Relaxed structures from a DFT study of Al on Si's site in HfSiO4 (I41/amd)

They can include metastable forms and reference structures, such as a clean host or a free molecule. Learned potentials proposed many of the starting structures, and made any amorphous part.

The perfect supercell (30 Hf, 120 O and 30 Si atoms), relaxed in HSE06:
180
Lattice="9.8859 3.2953 8.9375 3.2953 -9.8859 -8.9375 -3.2953 9.8859 -8.9375" pbc="T T T"
O -0.001 1.213 -15.971
Si -0.001 0 -14.895
O 1.212 -3.295 -14.482
O 1.212 0 -13.82
Hf 3.295 0 -13.406
Si -0.001 3.295 -13.406
O 3.295 -2.083 -12.992
O 3.295 2.083 -12.992
O -0.001 2.083 -12.33
O -0.001 4.508 -12.33
Si 3.295 -3.295 -11.916
Hf -0.001 0 -11.916
Si 3.295 3.295 -11.916
O 2.082 0 -11.503
O 4.507 0 -11.503
O -2.083 6.59 -11.503
O 2.082 -3.295 -10.84
O 4.507 -3.295 -10.84
O 2.082 3.295 -10.84
O 4.507 3.295 -10.84
Si 3.295 -6.591 -10.427
Si 3.295 0 -10.427
Hf -0.001 3.295 -10.427
Hf 6.59 3.295 -10.427
O 6.59 -1.213 -10.013
O -0.001 1.212 -10.013
O 6.59 1.212 -10.013
O -0.001 5.378 -10.013
O 3.295 -7.803 -9.351
O 3.295 -5.378 -9.351
O 3.295 -1.213 -9.351
O 3.295 1.212 -9.351
O 3.295 5.378 -9.351
Hf 3.295 -3.295 -8.937
Si -0.001 0 -8.937
Si 6.59 0 -8.937
Hf 3.295 3.295 -8.937
Si -0.001 6.591 -8.937
O 1.212 -3.295 -8.523
O 5.378 -3.295 -8.523
O 1.212 3.295 -8.523
O 5.378 3.295 -8.523
O 7.803 3.295 -8.523
O 5.378 -6.591 -7.861
O 1.212 0 -7.861
O 5.377 0 -7.861
O 7.803 0 -7.861
O -1.213 6.59 -7.861
O 1.212 6.591 -7.861
Hf 3.295 -6.591 -7.448
Si 6.59 -3.295 -7.448
Hf 3.295 0 -7.448
Si -0.001 3.295 -7.448
Si 6.59 3.295 -7.448
Hf 3.295 6.59 -7.448
O 3.295 -4.508 -7.034
O 3.295 -2.083 -7.034
O 3.295 2.083 -7.034
O 9.885 2.083 -7.034
O 3.295 4.508 -7.034
O 6.59 -4.508 -6.372
O 6.59 -2.083 -6.372
O -0.001 2.083 -6.372
O 6.59 2.083 -6.372
O 0 4.508 -6.372
O 6.59 4.508 -6.372
O 0 8.673 -6.372
Hf 6.59 -6.591 -5.958
Si 3.295 -3.295 -5.958
Hf -0.001 0 -5.958
Hf 6.59 0 -5.958
Si 3.295 3.295 -5.958
Hf 0 6.59 -5.958
Hf 6.59 6.59 -5.958
O 4.507 -6.591 -5.544
O 2.082 0 -5.544
O 4.507 0 -5.544
O 8.673 0 -5.544
O 2.082 6.59 -5.544
O 4.507 6.59 -5.544
O 8.673 6.591 -5.544
O 2.082 -3.295 -4.882
O 4.507 -3.295 -4.882
O 8.673 -3.295 -4.882
O 2.082 3.295 -4.882
O 4.507 3.295 -4.882
O 8.673 3.295 -4.882
O 2.082 9.886 -4.882
Hf 6.59 -3.295 -4.468
Si 3.295 0 -4.468
Si 9.885 0 -4.468
Hf 0 3.295 -4.468
Hf 6.59 3.295 -4.468
Si 3.295 6.59 -4.468
O 6.59 -5.378 -4.055
O 6.59 -1.213 -4.055
O 0 1.212 -4.055
O 6.59 1.212 -4.055
O 0 5.378 -4.055
O 6.59 5.378 -4.055
O 6.59 7.803 -4.055
O 9.885 -5.378 -3.392
O 3.295 -1.213 -3.392
O 9.885 -1.213 -3.392
O 3.295 1.212 -3.392
O 9.885 1.212 -3.392
O 3.295 5.378 -3.392
O 3.295 7.803 -3.392
Hf 3.295 -3.295 -2.979
Hf 9.885 -3.295 -2.979
Si -0.001 0 -2.979
Si 6.59 0 -2.979
Hf 3.295 3.295 -2.979
Si 6.59 6.59 -2.979
Hf 3.295 9.886 -2.979
O 5.378 -3.295 -2.565
O 7.803 -3.295 -2.565
O 11.968 -3.295 -2.565
O 1.212 3.295 -2.565
O 5.378 3.295 -2.565
O 7.803 3.295 -2.565
O 5.378 9.886 -2.565
O 1.212 0 -1.903
O 5.378 0 -1.903
O 7.803 0 -1.903
O 5.377 6.59 -1.903
O 7.803 6.591 -1.903
Si 6.59 -3.295 -1.489
Hf 3.295 0 -1.489
Hf 9.885 0 -1.489
Si 6.59 3.295 -1.489
Hf 3.295 6.591 -1.489
Si 6.59 9.886 -1.489
O 9.885 -4.508 -1.075
O 3.295 -2.083 -1.076
O 9.885 -2.083 -1.075
O 3.295 2.083 -1.076
O 9.885 2.083 -1.075
O 3.295 4.508 -1.076
O 6.59 -2.083 -0.413
O 6.59 2.083 -0.413
O 6.59 4.508 -0.413
O 6.59 8.673 -0.413
O 6.59 11.098 -0.413
Si 9.885 -3.295 0
Hf -0.001 0 0
Hf 6.59 0 0
Si 3.295 3.295 0
Hf 6.59 6.59 0
O 2.082 0 0.414
O 4.507 0 0.414
O 8.673 0 0.414
O 4.507 6.59 0.414
O 8.673 6.59 0.414
O 8.673 -3.295 1.076
O 11.098 -3.295 1.076
O 4.507 3.295 1.076
O 8.673 3.295 1.076
Si 3.295 0 1.49
Si 9.885 0 1.49
Hf 6.59 3.295 1.49
Hf 6.59 9.886 1.49
O 6.59 -1.213 1.904
O 6.59 1.212 1.904
O 6.59 5.378 1.904
O 6.59 7.803 1.904
O 9.885 -1.213 2.566
O 3.295 1.212 2.566
O 9.885 1.212 2.566
Si 6.59 0 2.98
Si 6.59 6.59 2.98
O 5.378 3.295 3.393
O 7.803 3.295 3.393
O 7.803 0 4.055
O 7.803 6.591 4.056
Hf 9.885 0 4.469
Si 6.59 3.295 4.469
O 9.885 2.083 4.883
O 6.59 2.083 5.545
O 8.673 3.295 7.035

A periodic cell (1 Al, 30 Hf, 120 O and 29 Si atoms, charge -1), relaxed in HSE06:
180
Lattice="9.8859 3.2953 8.9375 3.2953 -9.8859 -8.9375 -3.2953 9.8859 -8.9375" pbc="T T T"
O 0.001 1.212 -15.971
Si 0.001 -0.001 -14.898
O 1.213 -3.298 -14.482
O 1.213 -0.001 -13.821
Hf 3.303 0.007 -13.407
Si 0.006 3.297 -13.41
O 3.293 -2.083 -12.995
O 3.301 2.08 -12.993
O 0.001 2.084 -12.336
O 0.002 4.509 -12.331
Si 3.295 -3.295 -11.919
Hf 0.003 -0.001 -11.925
Si 3.296 3.295 -11.922
O 2.084 0.001 -11.506
O 4.504 -0.011 -11.497
O -2.079 6.59 -11.498
O 2.084 -3.296 -10.842
O 4.506 -3.295 -10.842
O 2.077 3.297 -10.85
O 4.49 3.296 -10.826
Si 3.297 -6.589 -10.425
Si 3.292 -0.002 -10.425
Hf 0.003 3.295 -10.432
Hf 6.59 3.295 -10.447
O 6.589 -1.22 -9.996
O 0.018 1.213 -10.033
O 6.59 1.208 -9.958
O 0 5.379 -10.013
O 3.296 -7.801 -9.349
O 3.298 -5.376 -9.35
O 3.292 -1.215 -9.35
O 3.294 1.21 -9.349
O 3.293 5.383 -9.346
Si 0.014 -0.002 -8.961
Hf 3.295 -3.295 -8.937
Si 6.588 -0.014 -8.914
Hf 3.301 3.295 -8.942
Si 0 6.591 -8.937
O 1.215 -3.299 -8.525
O 5.375 -3.292 -8.525
O 1.215 3.301 -8.53
O 5.37 3.296 -8.511
O 7.81 3.294 -8.511
O 5.37 -6.59 -7.879
O 1.219 -0.001 -7.879
O -1.212 6.59 -7.862
O 1.212 6.591 -7.862
O 5.374 -0.019 -7.841
O 7.804 -0.019 -7.842
Si 0.004 3.3 -7.453
Hf 3.302 -6.59 -7.44
Si 6.588 -3.293 -7.45
Hf 3.288 -0.001 -7.44
Si 6.59 3.295 -7.449
Hf 3.295 6.594 -7.442
O 3.295 -4.506 -7.032
O 3.295 -2.085 -7.032
O 3.293 2.083 -7.033
O 9.889 2.08 -7.031
O 3.292 4.511 -7.031
O 6.579 -4.504 -6.378
O 6.591 -2.084 -6.369
O 0.011 2.089 -6.38
O 6.59 2.082 -6.369
O 0 4.512 -6.376
O 6.59 4.508 -6.369
O -0.001 8.669 -6.376
Hf 6.626 -6.591 -5.989
Si 3.295 -3.295 -5.955
Si 3.293 3.296 -5.96
Hf 0 6.59 -5.958
Hf 6.589 -0.004 -5.95
Hf 6.591 6.594 -5.95
O 4.507 -6.588 -5.549
O 2.083 -0.003 -5.549
O 4.509 -0.002 -5.537
O 8.674 -0.001 -5.539
O 2.081 6.593 -5.544
O 4.507 6.591 -5.538
O 8.672 6.592 -5.537
O 2.082 -3.297 -4.88
O 4.507 -3.293 -4.88
O 8.671 -3.302 -4.881
O 2.081 3.297 -4.884
O 4.507 3.294 -4.886
O 8.673 3.296 -4.886
O 2.079 9.892 -4.882
Hf 6.597 -3.303 -4.468
Si 3.288 -0.002 -4.472
Si 9.888 -0.007 -4.465
Hf -0.008 3.289 -4.469
Hf 6.59 3.295 -4.469
Si 3.293 6.597 -4.465
O 6.596 -5.375 -4.055
O 6.589 -1.214 -4.053
O -0.007 1.215 -4.056
O 6.591 1.212 -4.051
O 0.002 5.378 -4.057
O 6.589 5.378 -4.051
O 6.591 7.804 -4.053
O 3.292 -1.214 -3.393
O 9.888 -1.212 -3.388
O 3.294 1.212 -3.399
O 9.887 1.214 -3.4
O 3.293 5.377 -3.4
O 3.292 7.803 -3.388
O 9.885 -5.334 -3.287
Hf 3.295 -3.295 -2.979
Si 6.589 -0.002 -2.977
Hf 3.291 3.296 -2.987
Si 6.591 6.592 -2.977
Hf 9.885 -3.332 -2.948
Hf 3.295 9.922 -2.948
O 5.373 -3.295 -2.561
O 7.796 -3.284 -2.557
O 11.972 -3.285 -2.559
O 1.21 3.294 -2.568
O 5.377 3.295 -2.568
O 7.803 3.295 -2.568
O 5.384 9.874 -2.557
O 1.217 -0.002 -1.912
O 5.375 -0.003 -1.906
O 7.803 -0.002 -1.904
O 5.378 6.592 -1.904
O 7.806 6.594 -1.906
Si 6.586 -3.291 -1.484
Hf 3.292 0 -1.495
Hf 9.886 -0.007 -1.497
Si 6.59 3.295 -1.489
Hf 3.294 6.597 -1.497
Si 6.595 9.882 -1.484
O 3.294 -2.083 -1.075
O 9.887 -2.076 -1.058
O 3.276 2.082 -1.095
O 9.905 2.079 -1.096
O 3.276 4.511 -1.096
O 9.886 -4.503 -1.021
O 6.585 -2.08 -0.408
O 6.589 2.075 -0.426
O 6.591 4.515 -0.426
O 6.595 8.67 -0.407
O 6.592 11.094 -0.408
Hf 13.174 -6.591 -0.005
Si 9.887 -3.281 0.024
Hf 6.59 0.006 0.005
Si 3.281 3.297 -0.023
Hf 6.59 6.584 0.005
O 2.079 -0.005 0.408
O 4.503 -0.002 0.409
O 8.676 -0.001 0.411
O 4.505 6.591 0.411
O 8.678 6.593 0.409
O 4.502 3.296 1.021
O 8.678 3.295 1.021
O 8.672 -3.277 1.096
O 11.101 -3.276 1.097
Si 3.291 -0.005 1.485
Si 9.888 -0.003 1.488
Hf 6.59 3.295 1.51
Hf 6.59 9.883 1.495
O 6.588 -1.218 1.913
O 6.59 1.195 1.889
O 6.59 5.395 1.889
O 6.592 7.808 1.913
O 9.884 -1.211 2.569
O 3.283 1.206 2.558
O 9.896 1.209 2.56
Hf 9.849 3.296 2.949
Si 6.59 0.001 2.985
Si 6.59 6.589 2.985
O 5.334 3.295 3.287
O 7.847 3.296 3.287
O 7.805 0.006 4.056
O 7.806 6.584 4.055
Hf 9.879 0.008 4.47
Al 6.59 3.295 4.469
O 9.879 2.08 4.883
O 6.591 2.039 5.651
Si 9.884 3.295 5.953
O 8.69 3.295 7.049

The perfect supercell (30 Hf, 120 O and 30 Si atoms), relaxed in DD-r2SCAN (26.9% exact exchange):
180
Lattice="9.8282 3.2761 8.9057 3.2761 -9.8282 -8.9057 -3.2761 9.8282 -8.9057" pbc="T T T"
O -0.001 1.207 -15.91
Si -0.001 0 -14.842
O 1.207 -3.276 -14.426
O 1.207 0 -13.774
Hf 3.276 0 -13.358
Si -0.001 3.276 -13.358
O 3.276 -2.069 -12.942
O 3.276 2.069 -12.942
O -0.001 2.069 -12.29
O -0.001 4.483 -12.29
Si 3.276 -3.276 -11.874
Hf -0.001 0 -11.874
Si 3.276 3.276 -11.874
O 2.068 0 -11.458
O 4.483 0 -11.458
O -2.069 6.552 -11.458
O 2.068 -3.276 -10.806
O 4.483 -3.276 -10.806
O 2.068 3.276 -10.806
O 4.483 3.276 -10.806
Si 3.276 -6.552 -10.39
Si 3.276 0 -10.39
Hf -0.001 3.276 -10.39
Hf 6.552 3.276 -10.39
O 6.552 -1.207 -9.973
O -0.001 1.207 -9.973
O 6.552 1.207 -9.973
O -0.001 5.345 -9.973
O 3.276 -7.759 -9.321
O 3.276 -5.345 -9.322
O 3.276 -1.207 -9.322
O 3.275 1.207 -9.321
O 3.276 5.345 -9.321
Hf 3.276 -3.276 -8.905
Si -0.001 0 -8.905
Si 6.552 0 -8.905
Hf 3.276 3.276 -8.905
Si 0 6.552 -8.905
O 1.207 -3.276 -8.489
O 5.344 -3.276 -8.489
O 1.207 3.276 -8.489
O 5.344 3.276 -8.489
O 7.759 3.276 -8.489
O 5.344 -6.552 -7.837
O 1.207 0 -7.837
O 5.344 0 -7.837
O 7.759 0 -7.837
O -1.208 6.552 -7.837
O 1.207 6.552 -7.837
Hf 3.276 -6.552 -7.421
Si 6.552 -3.276 -7.421
Hf 3.276 0 -7.421
Si -0.001 3.276 -7.421
Si 6.552 3.276 -7.421
Hf 3.276 6.552 -7.421
O 3.276 -4.483 -7.005
O 3.276 -2.069 -7.005
O 3.275 2.069 -7.005
O 9.828 2.069 -7.005
O 3.276 4.483 -7.005
O 6.552 -4.483 -6.353
O 6.552 -2.069 -6.353
O -0.001 2.069 -6.353
O 6.552 2.069 -6.353
O 0 4.483 -6.353
O 6.552 4.483 -6.353
O 0 8.621 -6.353
Hf 6.552 -6.552 -5.937
Si 3.276 -3.276 -5.937
Hf -0.001 0 -5.937
Hf 6.552 0 -5.937
Si 3.276 3.276 -5.937
Hf 0 6.552 -5.937
Hf 6.552 6.552 -5.937
O 4.483 -6.552 -5.521
O 2.068 0 -5.52
O 4.483 0 -5.521
O 8.621 0 -5.52
O 2.068 6.552 -5.52
O 4.483 6.552 -5.52
O 8.621 6.552 -5.52
O 2.068 -3.276 -4.869
O 4.483 -3.276 -4.869
O 8.621 -3.276 -4.869
O 2.068 3.276 -4.869
O 4.483 3.276 -4.869
O 8.62 3.276 -4.869
O 2.068 9.828 -4.869
Hf 6.552 -3.276 -4.452
Si 3.276 0 -4.452
Si 9.828 0 -4.452
Hf 0 3.276 -4.452
Hf 6.552 3.276 -4.452
Si 3.276 6.552 -4.452
O 6.552 -5.345 -4.036
O 6.552 -1.207 -4.036
O 0 1.207 -4.036
O 6.552 1.207 -4.036
O 0 5.345 -4.036
O 6.552 5.345 -4.036
O 6.552 7.759 -4.036
O 9.828 -5.345 -3.384
O 3.276 -1.207 -3.384
O 9.828 -1.207 -3.384
O 3.276 1.207 -3.384
O 9.828 1.207 -3.384
O 3.276 5.345 -3.384
O 3.276 7.759 -3.384
Hf 3.276 -3.276 -2.968
Hf 9.828 -3.276 -2.968
Si -0.001 0 -2.968
Si 6.552 0 -2.968
Hf 3.276 3.276 -2.968
Si 6.552 6.552 -2.968
Hf 3.276 9.828 -2.968
O 5.344 -3.276 -2.552
O 7.759 -3.276 -2.552
O 11.897 -3.276 -2.552
O 1.207 3.276 -2.552
O 5.344 3.276 -2.552
O 7.759 3.276 -2.552
O 5.344 9.828 -2.552
O 1.207 0 -1.9
O 5.344 0 -1.9
O 7.759 0 -1.9
O 5.344 6.552 -1.9
O 7.759 6.552 -1.9
Si 6.552 -3.276 -1.484
Hf 3.276 0 -1.484
Hf 9.828 0 -1.484
Si 6.552 3.276 -1.484
Hf 3.275 6.552 -1.484
Si 6.552 9.828 -1.484
O 9.828 -4.483 -1.068
O 3.276 -2.069 -1.068
O 9.828 -2.069 -1.068
O 3.276 2.069 -1.068
O 9.828 2.069 -1.068
O 3.275 4.483 -1.068
O 6.552 -2.069 -0.416
O 6.552 2.069 -0.416
O 6.552 4.483 -0.416
O 6.552 8.621 -0.416
O 6.552 11.035 -0.416
Si 9.828 -3.276 0
Hf -0.001 0 0
Hf 6.552 0 0
Si 3.276 3.276 0
Hf 6.552 6.552 0
O 2.068 0 0.417
O 4.483 0 0.417
O 8.621 0 0.417
O 4.483 6.552 0.417
O 8.621 6.552 0.417
O 8.621 -3.276 1.069
O 11.035 -3.276 1.068
O 4.483 3.276 1.068
O 8.621 3.276 1.068
Si 3.276 0 1.485
Si 9.828 0 1.485
Hf 6.552 3.276 1.485
Hf 6.552 9.828 1.485
O 6.552 -1.207 1.901
O 6.552 1.207 1.901
O 6.552 5.345 1.901
O 6.552 7.759 1.901
O 9.828 -1.207 2.553
O 3.276 1.207 2.553
O 9.828 1.207 2.553
Si 6.552 0 2.969
Si 6.552 6.552 2.969
O 5.344 3.276 3.385
O 7.759 3.276 3.385
O 7.759 0 4.037
O 7.759 6.552 4.037
Hf 9.828 0 4.453
Si 6.552 3.276 4.453
O 9.828 2.069 4.869
O 6.552 2.069 5.521
O 8.621 3.276 7.006

A periodic cell (1 Al, 30 Hf, 120 O and 29 Si atoms, charge -1), relaxed in DD-r2SCAN (26.9% exact exchange):
180
Lattice="9.8282 3.2761 8.9057 3.2761 -9.8282 -8.9057 -3.2761 9.8282 -8.9057" pbc="T T T"
O 0.001 1.207 -15.91
Si 0.001 -0.001 -14.844
O 1.208 -3.279 -14.426
O 1.208 -0.002 -13.776
Hf 3.283 0.006 -13.359
Si 0.006 3.278 -13.361
O 3.273 -2.069 -12.944
O 3.281 2.066 -12.942
O 0 2.07 -12.296
O 0.002 4.484 -12.291
Si 3.276 -3.276 -11.877
Hf 0.003 -0.001 -11.882
Si 3.277 3.276 -11.879
O 2.07 0.001 -11.461
O 4.479 -0.011 -11.452
O -2.065 6.552 -11.453
O 2.07 -3.276 -10.808
O 4.481 -3.276 -10.808
O 2.063 3.278 -10.815
O 4.465 3.276 -10.791
Si 3.278 -6.55 -10.387
Si 3.273 -0.002 -10.388
Hf 0.002 3.276 -10.395
Hf 6.552 3.276 -10.411
O 6.551 -1.214 -9.956
O 0.018 1.208 -9.993
O 0 5.345 -9.973
O 6.551 1.203 -9.919
O 3.277 -7.757 -9.319
O 3.279 -5.343 -9.32
O 3.272 -1.21 -9.32
O 3.274 1.204 -9.319
O 3.273 5.35 -9.316
Hf 3.276 -3.276 -8.905
Si 0.013 -0.002 -8.928
Si 6.55 -0.014 -8.882
Hf 3.282 3.276 -8.91
Si 0 6.552 -8.905
O 1.209 -3.28 -8.491
O 5.342 -3.273 -8.491
O 1.21 3.281 -8.495
O 5.337 3.277 -8.476
O 7.766 3.275 -8.476
O 5.338 -6.551 -7.854
O 1.214 -0.001 -7.854
O 5.341 -0.019 -7.817
O 7.76 -0.018 -7.818
O -1.207 6.552 -7.837
O 1.206 6.552 -7.837
Hf 3.282 -6.552 -7.414
Si 6.55 -3.274 -7.423
Hf 3.269 -0.001 -7.414
Si 0.004 3.28 -7.426
Si 6.552 3.276 -7.422
Hf 3.276 6.555 -7.416
O 3.276 -4.482 -7.003
O 3.276 -2.071 -7.003
O 3.274 2.069 -7.004
O 9.831 2.066 -7.002
O 3.273 4.486 -7.002
O 6.54 -4.479 -6.359
O 6.553 -2.07 -6.35
O 0.012 2.076 -6.361
O 6.552 2.068 -6.35
O 0 4.487 -6.358
O 6.552 4.484 -6.35
O -0.001 8.617 -6.358
Hf 6.585 -6.553 -5.966
Si 3.276 -3.276 -5.934
Hf 6.551 -0.003 -5.929
Si 3.274 3.277 -5.939
Hf 0 6.552 -5.936
Hf 6.552 6.555 -5.929
O 4.482 -6.55 -5.525
O 2.069 -0.003 -5.525
O 4.484 -0.001 -5.513
O 8.621 -0.001 -5.515
O 2.067 6.554 -5.52
O 4.482 6.553 -5.515
O 8.619 6.553 -5.513
O 2.068 -3.278 -4.866
O 4.483 -3.274 -4.866
O 8.618 -3.282 -4.868
O 2.067 3.278 -4.87
O 4.483 3.275 -4.872
O 8.621 3.277 -4.872
O 2.065 9.833 -4.869
Hf 6.558 -3.283 -4.452
Si 3.269 -0.002 -4.456
Hf -0.008 3.27 -4.453
Hf 6.552 3.276 -4.452
Si 9.83 -0.007 -4.449
Si 3.274 6.559 -4.449
O 6.557 -5.342 -4.036
O 6.55 -1.208 -4.035
O -0.006 1.209 -4.037
O 6.552 1.207 -4.033
O 0.002 5.345 -4.039
O 6.551 5.345 -4.033
O 6.553 7.76 -4.035
O 3.273 -1.208 -3.385
O 9.83 -1.207 -3.38
O 3.275 1.206 -3.39
O 9.829 1.208 -3.392
O 3.274 5.344 -3.392
O 3.273 7.759 -3.38
O 9.827 -5.302 -3.28
Hf 3.276 -3.276 -2.969
Si 6.551 -0.002 -2.966
Hf 3.272 3.277 -2.976
Si 6.552 6.554 -2.966
Hf 9.827 -3.31 -2.939
Hf 3.276 9.862 -2.939
O 1.205 3.275 -2.555
O 5.344 3.276 -2.555
O 7.76 3.276 -2.555
O 5.34 -3.276 -2.547
O 7.752 -3.264 -2.544
O 11.901 -3.265 -2.546
O 5.351 9.816 -2.544
O 1.212 -0.002 -1.909
O 5.342 -0.003 -1.903
O 7.759 -0.002 -1.901
O 5.345 6.554 -1.901
O 7.762 6.555 -1.903
Si 6.547 -3.272 -1.479
Hf 3.273 0 -1.489
Hf 9.828 -0.007 -1.491
Si 6.552 3.276 -1.483
Hf 3.275 6.559 -1.491
Si 6.556 9.824 -1.479
O 3.275 -2.07 -1.067
O 9.829 -2.062 -1.051
O 3.257 2.068 -1.087
O 9.846 2.065 -1.088
O 3.257 4.487 -1.088
O 9.828 -4.479 -1.014
O 6.546 -2.066 -0.41
O 6.551 2.061 -0.429
O 6.553 4.491 -0.429
O 6.557 8.618 -0.41
O 6.554 11.03 -0.411
Hf 13.097 -6.553 -0.005
Si 9.83 -3.263 0.023
Hf 6.551 0.006 0.006
Si 3.262 3.278 -0.022
Hf 6.552 6.545 0.006
O 2.065 -0.006 0.411
O 4.478 -0.002 0.411
O 8.623 -0.001 0.414
O 4.48 6.553 0.414
O 8.626 6.554 0.411
O 4.479 3.276 1.014
O 8.625 3.275 1.014
O 8.62 -3.258 1.088
O 11.038 -3.258 1.088
Si 3.271 -0.005 1.48
Si 9.83 -0.003 1.483
Hf 6.552 3.276 1.506
Hf 6.552 9.825 1.49
O 6.55 -1.213 1.91
O 6.551 1.189 1.886
O 6.552 5.362 1.886
O 6.554 7.765 1.91
O 3.263 1.2 2.545
O 9.839 1.203 2.547
O 9.827 -1.206 2.556
Hf 9.794 3.276 2.94
Si 6.552 0.001 2.974
Si 6.552 6.551 2.974
O 5.301 3.276 3.28
O 7.802 3.276 3.28
O 7.761 0.005 4.038
O 7.762 6.547 4.037
Hf 9.821 0.007 4.454
Al 6.552 3.276 4.453
O 9.822 2.066 4.87
O 6.552 2.025 5.626
Si 9.826 3.276 5.932
O 8.638 3.276 7.021

The perfect supercell (30 Hf, 120 O and 30 Si atoms), relaxed in r2SCAN:
180
Lattice="9.8719 3.2906 8.956 3.2906 -9.8719 -8.956 -3.2906 9.8719 -8.956" pbc="T T T"
O -0.001 1.215 -16.002
Si -0.001 0 -14.926
O 1.214 -3.291 -14.51
O 1.214 0 -13.85
Hf 3.29 0 -13.434
Si -0.001 3.29 -13.434
O 3.29 -2.076 -13.017
O 3.29 2.076 -13.017
O -0.001 2.076 -12.358
O -0.001 4.505 -12.358
Si 3.29 -3.291 -11.941
Hf -0.001 0 -11.941
Si 3.29 3.291 -11.941
O 2.075 0 -11.524
O 4.505 0 -11.524
O -2.077 6.581 -11.524
O 2.075 -3.291 -10.865
O 4.505 -3.291 -10.865
O 2.075 3.291 -10.865
O 4.505 3.291 -10.865
Si 3.29 -6.581 -10.448
Si 3.29 0 -10.448
Hf -0.001 3.291 -10.448
Hf 6.581 3.291 -10.448
O 6.581 -1.215 -10.032
O -0.001 1.215 -10.032
O 6.581 1.215 -10.032
O -0.001 5.366 -10.032
O 3.29 -7.796 -9.372
O 3.29 -5.367 -9.372
O 3.29 -1.215 -9.372
O 3.29 1.215 -9.372
O 3.29 5.366 -9.372
Hf 3.29 -3.291 -8.956
Si -0.001 0 -8.956
Si 6.581 0 -8.956
Hf 3.29 3.291 -8.956
Si -0.001 6.581 -8.956
O 1.214 -3.291 -8.539
O 5.366 -3.291 -8.539
O 1.214 3.29 -8.539
O 5.366 3.29 -8.539
O 7.795 3.291 -8.539
O 5.366 -6.581 -7.88
O 1.214 0 -7.88
O 5.366 0 -7.88
O 7.795 0 -7.88
O -1.215 6.581 -7.88
O 1.214 6.581 -7.88
Hf 3.29 -6.581 -7.463
Si 6.581 -3.291 -7.463
Hf 3.29 0 -7.463
Si -0.001 3.29 -7.463
Si 6.581 3.291 -7.463
Hf 3.29 6.581 -7.463
O 3.29 -4.505 -7.046
O 3.29 -2.076 -7.046
O 3.29 2.076 -7.046
O 9.871 2.076 -7.046
O 3.29 4.505 -7.046
O 6.581 -4.505 -6.387
O 6.581 -2.076 -6.387
O -0.001 2.076 -6.387
O 6.581 2.076 -6.387
O -0.001 4.505 -6.387
O 6.581 4.505 -6.387
O -0.001 8.657 -6.387
Hf 6.581 -6.581 -5.97
Si 3.29 -3.291 -5.97
Hf -0.001 0 -5.97
Hf 6.581 0 -5.97
Si 3.29 3.291 -5.97
Hf -0.001 6.581 -5.97
Hf 6.581 6.581 -5.97
O 4.505 -6.581 -5.554
O 2.075 0 -5.554
O 4.505 0 -5.554
O 8.657 0 -5.554
O 2.075 6.581 -5.554
O 4.505 6.581 -5.554
O 8.657 6.581 -5.554
O 2.075 -3.291 -4.894
O 4.505 -3.291 -4.894
O 8.657 -3.291 -4.894
O 2.075 3.291 -4.894
O 4.505 3.291 -4.894
O 8.657 3.291 -4.894
O 2.075 9.872 -4.894
Hf 6.581 -3.291 -4.478
Si 3.29 0 -4.478
Si 9.871 0 -4.478
Hf -0.001 3.291 -4.478
Hf 6.581 3.291 -4.478
Si 3.29 6.581 -4.478
O 6.581 -5.367 -4.061
O 6.581 -1.215 -4.061
O -0.001 1.215 -4.061
O 6.581 1.215 -4.061
O -0.001 5.366 -4.061
O 6.581 5.366 -4.061
O 6.581 7.796 -4.061
O 9.871 -5.367 -3.402
O 3.29 -1.215 -3.402
O 9.871 -1.215 -3.402
O 3.29 1.215 -3.402
O 9.871 1.215 -3.402
O 3.29 5.366 -3.402
O 3.29 7.796 -3.402
Hf 3.29 -3.291 -2.985
Hf 9.871 -3.291 -2.985
Si -0.001 0 -2.985
Si 6.581 0 -2.985
Hf 3.29 3.291 -2.985
Si 6.581 6.581 -2.985
Hf 3.29 9.872 -2.985
O 5.366 -3.291 -2.568
O 7.795 -3.291 -2.568
O 11.947 -3.291 -2.568
O 1.214 3.29 -2.568
O 5.366 3.29 -2.568
O 7.795 3.29 -2.568
O 5.366 9.872 -2.568
O 1.214 0 -1.909
O 5.366 0 -1.909
O 7.795 0 -1.909
O 5.366 6.581 -1.909
O 7.795 6.581 -1.909
Si 6.581 -3.291 -1.492
Hf 3.29 0 -1.492
Hf 9.871 0 -1.492
Si 6.581 3.291 -1.492
Hf 3.29 6.581 -1.492
Si 6.581 9.872 -1.492
O 9.871 -4.505 -1.076
O 3.29 -2.076 -1.076
O 9.871 -2.076 -1.076
O 3.29 2.076 -1.076
O 9.871 2.076 -1.076
O 3.29 4.505 -1.076
O 6.581 -2.076 -0.416
O 6.581 2.076 -0.416
O 6.581 4.505 -0.416
O 6.581 8.657 -0.416
O 6.581 11.086 -0.416
Si 9.871 -3.291 0
Hf -0.001 0 0
Hf 6.581 0 0
Si 3.29 3.291 0
Hf 6.581 6.581 0
O 2.075 0 0.417
O 4.505 0 0.417
O 8.657 0 0.417
O 4.505 6.581 0.417
O 8.657 6.581 0.417
O 8.657 -3.291 1.076
O 11.086 -3.291 1.076
O 4.505 3.291 1.076
O 8.657 3.291 1.076
Si 3.29 0 1.493
Si 9.871 0 1.493
Hf 6.581 3.291 1.493
Hf 6.581 9.872 1.493
O 6.581 -1.215 1.91
O 6.581 1.215 1.91
O 6.581 5.366 1.91
O 6.581 7.796 1.91
O 9.871 -1.215 2.569
O 3.29 1.215 2.569
O 9.871 1.215 2.569
Si 6.581 0 2.986
Si 6.581 6.581 2.986
O 5.366 3.29 3.402
O 7.795 3.29 3.402
O 7.795 0 4.062
O 7.795 6.581 4.062
Hf 9.871 0 4.478
Si 6.581 3.291 4.478
O 9.871 2.076 4.895
O 6.581 2.076 5.554
O 8.657 3.291 7.047
